Relaxed point defects in ZrAuGa (P-6m2)

Each is one defect in a periodic cell, named by the atoms that it adds and removes. Nearby atoms may have rearranged, and its site needn't be the most stable one. Unless it was free, the lattice is the bulk crystal's, which may come from another functional.

One Zr vacancy (Au16Ga16Zr15), relaxed in r2SCAN:
47
Lattice="0 -7.5236 -6.7955 -8.6875 0 6.7955 -17.3749 15.0471 13.591" pbc="T T T"
Ga -2.095 -6.324 -4.757
Zr -2.177 -3.814 -3.398
Ga -4.328 -2.528 -1.966
Au -4.329 -5.039 -1.437
Zr -6.521 -3.769 -0.001
Zr -4.344 -0.003 0
Au -8.687 -4.999 1.422
Au -6.521 -1.252 1.474
Ga -8.687 -2.501 1.991
Ga -10.862 1.256 1.975
Ga -6.513 1.256 1.975
Zr -8.687 0.015 3.398
Ga -10.862 1.256 4.82
Ga -6.513 1.256 4.82
Ga -13.047 4.996 4.829
Ga -8.687 5.086 4.757
Au -10.854 -1.252 5.321
Au -8.687 2.51 5.323
Au -15.184 -1.273 5.374
Au -13.046 2.485 5.358
Zr -15.208 3.754 6.796
Zr -10.854 3.754 6.795
Zr -13.031 7.52 6.796
Zr -17.375 7.518 6.869
Au -13.017 2.485 8.233
Au -15.184 6.25 8.217
Au -17.375 2.51 8.268
Au -10.854 6.272 8.27
Ga -13.015 4.996 8.762
Ga -17.375 5.086 8.834
Ga -15.279 8.723 8.834
Zr -19.534 3.775 10.193
Zr -15.215 3.775 10.193
Zr -21.687 7.542 10.193
Zr -13.063 7.542 10.193
Zr -15.198 11.233 10.193
Ga -19.47 8.723 11.553
Ga -15.279 8.723 11.553
Ga -17.375 12.546 11.6
Au -23.895 6.272 12.117
Au -19.566 6.25 12.17
Au -17.375 10.049 12.169
Zr -17.375 7.518 13.517
Zr -19.542 11.278 13.592
Au -21.733 10.009 15.029
Au -19.566 13.774 15.012
Ga -21.735 12.519 15.557
